Relaxed structures from a DFT study of an O vacancy near the interface of amorphous HfO2 on amorphous SiO2

They can include metastable forms and reference structures, such as a clean host or a free molecule. Learned potentials proposed many of the starting structures, and made any amorphous part.

A reaction's end (H2Hf40O149Si35, charge +2), relaxed in HSE06:
226
Lattice="11 0 0 0 11 0 0 0 24.3671" pbc="T T T"
O 7.019 3.711 0.06
Hf 8.034 7.368 0.125
Si 7.977 2.4 0.183
Hf 3.29 10.781 0.229
O 1.195 3.297 0.542
O 0.779 8.721 0.479
O 7.025 1.28 0.934
Hf 4.329 7.621 0.899
O 9.299 2.839 1.056
Hf 10.609 4.654 1.137
O 6.246 8.02 1.209
O 1.602 0.278 1.27
Hf 10.805 10.345 1.275
O 9.039 8.736 1.377
O 8.725 5.848 1.457
Hf 7.276 10.109 1.478
O 9.058 0.168 1.945
O 3.971 0.905 1.86
O 3.401 9.284 1.879
Hf 2.225 2.135 2.049
O 0.656 5.912 2.283
O 4.191 3.393 2.499
O 3.448 6.718 2.473
Hf 5.659 1.969 2.673
O 0.212 1.568 2.93
O 7.385 3.029 2.949
O 0.215 9.133 2.94
O 5.826 10.808 2.908
Hf 9.261 1.915 3.06
O 9.828 4.163 3.205
Hf 7.9 4.98 3.158
Hf 1.654 7.662 3.209
O 7.561 9.174 3.287
O 1.623 3.562 3.398
Hf 9.351 8.306 3.384
Hf 3.71 10.486 3.486
O 5.971 5.513 3.602
Hf 3.982 5.081 3.656
O 2.562 1.056 3.909
O 8.188 0.621 4.317
Hf 0.403 5.034 4.302
O 8.337 6.69 4.279
O 10.929 7.141 4.398
O 2.724 8.805 4.486
O 5.367 1.702 4.613
O 2.201 6.025 4.61
Hf 6.67 10.139 4.816
Hf 1.122 2.035 4.943
O 9.992 2.358 5.152
O 4.679 10.185 5.193
O 3.88 3.92 5.337
O 9.305 9.106 5.284
O 7.638 4.446 5.388
O 6.161 8.213 5.423
O 0.284 0.207 5.572
O 4.495 6.323 5.562
Hf 6.558 6.266 5.591
O 1.261 3.91 5.819
Hf 9.207 0.396 6.026
O 10.181 5.327 5.986
Hf 4.133 8.38 6.104
Hf 9.835 7.328 6.185
Hf 4.443 2.212 6.297
Hf 9.074 3.663 6.503
O 2.425 1.652 6.589
Hf 2.748 5.175 6.587
O 7.319 10.688 6.658
O 8.061 6.759 7.027
O 8.38 1.876 7.118
Hf 0.859 10.099 7.071
O 0.446 8.063 7.161
O 2.783 9.669 7.334
O 4.876 0.577 7.501
O 3.213 7.009 7.512
O 5.9 2.895 7.572
O 9.878 10.346 7.676
O 5.088 8.767 7.868
O 3.398 3.696 7.954
O 1.217 5.566 8.031
O 0.051 3.03 8.076
O 5.784 5.727 8.1
Hf 6.769 1.018 8.159
O 8.852 4.268 8.43
Hf 1.853 2.237 8.475
O 0.982 0.397 8.599
Hf 1.686 7.449 8.815
Hf 7.752 5.97 8.891
Hf 4.012 10.343 8.894
Hf 5.108 3.987 9.235
Hf 10.837 4.64 9.255
Hf 4.881 7.339 9.254
O 3.337 1.258 9.525
O 9.683 6.446 9.464
O 6.104 10.48 9.516
O 8.44 1.101 9.591
Hf 10.178 10.842 9.626
O 6.9 7.589 9.681
O 3.237 8.502 9.703
O 0.438 8.924 9.676
O 5.976 2.188 10.034
O 3.789 5.79 9.958
O 6.904 4.578 10.177
O 1.391 3.578 10.322
O 1.06 6.304 10.498
O 9.085 9.349 10.469
Hf 7.991 2.843 10.56
Hf 7.095 9.339 10.744
O 9.816 3.708 10.917
Hf 10.342 7.736 10.886
O 10.899 0.956 11.04
O 4.001 3.632 11.018
O 3.976 10.562 11.284
Hf 4.192 1.659 11.375
Hf 2.579 5.066 11.411
O 5.283 8.328 11.393
Hf 0.27 2.627 11.901
O 8.534 7.269 11.973
Si 4.254 9.29 12.212
O 7.315 10.559 12.282
O 2.38 1.883 12.351
O 7.939 2.156 12.374
O 0.205 7.749 12.64
O 5.48 1.442 12.848
Si 7.007 0.979 12.98
O 0.973 4.357 13.024
O 3.424 5.864 13.038
O 2.971 8.674 12.996
Si 8.356 7.18 13.526
H 7.236 8.334 13.507
O 5.185 9.713 13.564
Si 1.846 1.408 13.833
O 0.315 1.866 13.768
O 2.004 10.836 13.998
O 7.726 5.88 14.185
Si 0.026 7.596 14.211
O 9.607 4.126 14.308
Si 5.979 8.608 14.345
Si 4.242 5.927 14.393
O 5.349 7.181 14.432
Si 2.336 9.329 14.35
Si 0.206 4.548 14.466
O 9.418 7.902 14.484
O 7.377 0.771 14.563
O 5.021 4.529 14.614
O 0.307 6.131 14.767
O 2.78 2.145 14.907
O 1.006 8.634 14.929
Si 8.38 4.735 15.175
O 3.414 9.268 15.566
O 6.92 9.319 15.594
O 7.196 3.766 15.722
O 0.678 3.863 15.846
O 3.456 6.237 15.785
Si 7.67 0.013 15.885
Si 5.583 3.851 15.98
O 4.935 2.401 16.293
O 9.196 10.943 16.326
Si 3.374 1.977 16.39
O 9.043 5.473 16.434
H 6.939 8.857 16.473
O 3.069 0.49 16.913
O 0.331 1.429 16.889
Si 3.329 9.924 17.046
O 6.779 0.382 17.144
Si 0.906 2.951 17.149
O 5.088 4.784 17.225
Si 4.233 6.169 17.215
O 2.509 2.921 17.38
O 5.397 7.305 17.37
Si 10.064 0.66 17.531
O 4.76 9.823 17.721
Si 8.94 5.697 18.02
O 2.35 9.059 17.974
Si 6.125 10.398 18.244
O 9.194 1.789 18.31
O 7.653 6.555 18.337
O 7.04 9.039 18.3
O 3.19 6.509 18.389
O 0.185 3.47 18.505
O 10.223 6.515 18.511
Si 6.453 7.526 18.588
O 10.408 10.527 18.614
O 8.721 4.301 18.774
Si 9.724 3.101 19.119
Si 2.606 7.881 19.069
O 5.952 0.154 19.613
O 1.23 7.536 19.745
Si 10.689 7.188 19.898
O 5.883 7.273 20.055
Si 9.913 10.164 20.124
O 3.608 8.435 20.222
O 9.897 8.562 20.231
O 8.412 10.687 20.411
Si 7.054 0.486 20.741
O 9.704 2.892 20.726
O 7.264 2.068 20.752
O 10.47 6.138 21.107
Si 4.697 7.625 21.112
O 10.917 10.903 21.147
Si 8.358 2.863 21.639
O 3.958 6.312 21.681
O 7.78 4.322 21.979
O 6.378 0.023 22.109
O 5.395 8.556 22.246
Si 0.45 0.358 22.598
O 1.011 1.892 22.561
O 5.19 4.245 22.646
O 1.031 7.535 22.559
Si 10.666 6.602 22.653
O 2.595 4.141 22.762
Si 3.875 5.171 22.855
O 1.744 10.307 22.92
O 8.516 2.058 23.045
Si 6.129 9.759 23.047
Si 6.674 4.644 23.129
O 9.419 7.469 23.126
Si 1.969 2.833 23.494
O 6.777 6.177 23.527
Si 1.602 8.696 23.488
O 10.797 5.376 23.701
O 10.446 0.054 23.789
O 3.184 8.639 23.838
O 7.501 9.354 23.796
O 3.077 1.821 24.114
O 3.93 5.957 24.255
O 5.252 10.273 24.318

A reaction's end (H2Hf40O149Si35, charge +2), relaxed in HSE06:
226
Lattice="11 0 0 0 11 0 0 0 24.3671" pbc="T T T"
O 7.037 3.725 0.096
Hf 8.052 7.412 0.08
Si 8.002 2.418 0.213
Hf 3.344 10.776 0.23
O 0.83 8.702 0.475
O 1.207 3.302 0.556
O 7.04 1.291 0.937
Hf 4.367 7.592 0.885
O 9.326 2.864 1.074
Hf 10.641 4.667 1.131
O 6.266 8.107 1.157
Hf 10.834 10.342 1.241
O 1.62 0.277 1.263
O 9.055 8.779 1.313
Hf 7.299 10.134 1.421
O 8.755 5.903 1.461
O 3.493 9.301 1.844
O 9.093 0.193 1.907
O 4.011 0.904 1.865
Hf 2.256 2.124 2.048
O 0.704 5.905 2.271
O 4.231 3.398 2.509
O 3.482 6.718 2.469
Hf 5.694 1.978 2.682
O 0.248 1.566 2.942
O 0.228 9.126 2.905
O 5.874 10.814 2.888
O 7.423 3.034 2.958
Hf 9.301 1.916 3.063
Hf 7.937 4.991 3.148
O 9.863 4.175 3.198
Hf 1.675 7.657 3.194
O 7.594 9.18 3.23
Hf 9.369 8.299 3.333
O 1.66 3.551 3.407
Hf 3.757 10.482 3.479
O 6.016 5.521 3.593
Hf 4.027 5.085 3.664
O 2.596 1.043 3.908
O 8.233 0.616 4.311
Hf 0.442 5.027 4.294
O 8.376 6.694 4.28
O 10.967 7.142 4.364
O 2.764 8.804 4.448
O 5.405 1.694 4.619
O 2.238 6.019 4.605
Hf 6.723 10.124 4.789
Hf 1.159 2.024 4.941
O 10.029 2.354 5.15
O 9.318 9.109 5.231
O 4.73 10.176 5.181
O 3.916 3.903 5.339
O 7.675 4.451 5.399
O 6.205 8.203 5.391
O 4.546 6.304 5.547
O 0.315 0.203 5.59
Hf 6.605 6.263 5.603
O 1.287 3.9 5.827
Hf 9.236 0.396 6.033
O 10.216 5.334 5.959
Hf 9.863 7.341 6.137
Hf 4.171 8.366 6.083
Hf 4.49 2.194 6.309
Hf 9.119 3.657 6.498
O 2.463 1.633 6.595
Hf 2.772 5.152 6.577
O 7.356 10.674 6.645
O 8.122 6.798 7.041
O 8.418 1.871 7.139
Hf 0.889 10.114 7.103
O 0.445 8.072 7.162
O 3.208 7.001 7.432
O 2.804 9.637 7.351
O 4.924 0.547 7.502
O 5.937 2.859 7.596
O 9.888 10.325 7.687
O 5.13 8.712 7.84
O 3.434 3.693 7.948
O 0.086 3.039 8.091
O 1.235 5.571 8.066
O 5.847 5.74 8.092
Hf 6.811 0.931 8.2
O 8.944 4.348 8.388
Hf 1.887 2.225 8.469
O 0.961 0.418 8.614
Hf 1.756 7.467 8.754
Hf 7.799 5.985 8.891
Hf 4.104 10.325 8.913
Hf 5.159 3.977 9.206
Hf 10.855 4.633 9.278
Hf 4.976 7.359 9.289
O 3.372 1.252 9.499
O 6.142 10.384 9.542
O 8.477 1.11 9.611
Hf 10.15 10.85 9.642
O 3.287 8.483 9.685
O 0.521 8.937 9.68
O 9.643 6.4 9.752
O 6.982 7.559 9.769
O 3.853 5.783 9.905
O 5.998 2.161 10.065
O 6.958 4.551 10.142
O 1.421 3.589 10.332
O 1.147 6.385 10.52
O 9.145 9.293 10.543
Hf 8.001 2.836 10.608
O 9.85 3.645 10.899
Hf 10.504 7.789 10.903
O 10.916 0.942 11.044
O 4.037 3.623 10.975
Hf 7.166 9.237 11.014
O 3.954 10.564 11.236
Hf 4.259 1.66 11.349
Hf 2.629 5.073 11.325
O 5.232 8.275 11.324
Hf 0.321 2.613 11.906
Si 4.253 9.272 12.118
O 7.252 10.863 12.066
O 2.424 1.874 12.325
O 7.866 2.367 12.476
O 7.866 8.101 12.69
O 10.998 7.834 12.786
O 5.42 1.544 12.949
Si 6.968 1.123 12.996
O 0.867 4.361 13.041
O 3.355 5.843 12.992
O 2.986 8.635 12.953
H 9.741 10.29 13.241
O 5.176 9.735 13.433
H 10.124 10.857 13.536
O 0.373 1.746 13.74
Si 1.926 1.404 13.811
O 2.239 10.844 14.085
Si 8.107 7.785 14.21
O 9.482 4.335 14.252
Si 4.178 5.932 14.337
O 5.223 7.228 14.315
Si 2.461 9.314 14.312
Si 0.007 7.685 14.373
O 7.466 0.685 14.488
Si 0.103 4.625 14.459
O 4.961 4.547 14.587
O 7.724 6.289 14.66
Si 5.349 8.761 14.674
O 0.284 6.19 14.842
O 2.806 2.208 14.876
O 9.527 8.188 14.874
O 1.218 8.603 14.99
O 7.028 8.985 15.099
Si 8.348 4.903 15.267
O 3.861 9.215 15.525
O 7.144 3.895 15.715
O 3.359 6.262 15.714
Si 7.584 10.664 15.664
O 0.582 3.811 15.776
Si 5.539 3.908 15.965
O 4.901 2.458 16.34
Si 3.356 1.967 16.361
O 8.964 10.79 16.449
O 9.186 5.258 16.586
O 6.333 10.809 16.643
O 3.146 0.393 16.719
O 0.13 1.379 16.804
Si 0.763 2.879 17.073
Si 3.464 9.901 17.135
O 5.011 4.854 17.188
Si 4.101 6.187 17.159
O 5.165 7.435 17.335
O 2.364 2.762 17.357
Si 9.892 0.622 17.527
O 2.383 8.913 17.753
O 7.394 6.405 18.041
Si 8.799 5.658 18.086
O 4.603 9.935 18.228
Si 6.148 10.316 18.174
O 9.054 1.782 18.304
O 3.036 6.399 18.34
O 0.061 3.429 18.432
Si 6.327 7.471 18.504
O 6.976 8.963 18.459
O 9.92 6.654 18.611
O 10.36 10.547 18.628
O 8.629 4.319 18.951
Si 2.522 7.81 18.983
Si 9.633 3.075 19.126
O 6.45 0.484 19.175
O 1.085 7.627 19.574
Si 10.581 7.261 19.932
O 5.776 7.104 19.962
O 3.51 8.315 20.165
Si 9.98 10.229 20.179
O 9.861 8.639 20.365
Si 7.134 0.569 20.628
O 8.57 10.869 20.588
O 9.696 2.818 20.73
O 7.198 2.14 20.899
Si 4.637 7.531 21.046
O 10.505 6.161 21.109
O 0.115 10.906 21.098
Si 8.389 2.873 21.698
O 3.903 6.243 21.663
O 6.229 10.833 21.719
O 7.877 4.354 22.059
O 5.366 8.451 22.17
O 1.075 7.558 22.528
Si 0.538 0.347 22.586
O 1.06 1.889 22.579
O 5.243 4.24 22.634
Si 10.72 6.615 22.653
O 2.627 4.114 22.77
Si 3.905 5.133 22.856
Si 6.104 9.727 22.873
O 1.833 10.306 22.942
O 8.559 2.055 23.094
O 9.466 7.472 23.123
Si 6.71 4.654 23.157
Si 1.996 2.83 23.522
Si 1.659 8.688 23.489
O 6.78 6.187 23.558
O 10.495 0.004 23.731
O 10.86 5.391 23.697
O 7.476 9.374 23.668
O 3.235 8.598 23.842
O 5.255 10.372 24.102
O 3.103 1.841 24.169
O 3.974 5.918 24.256
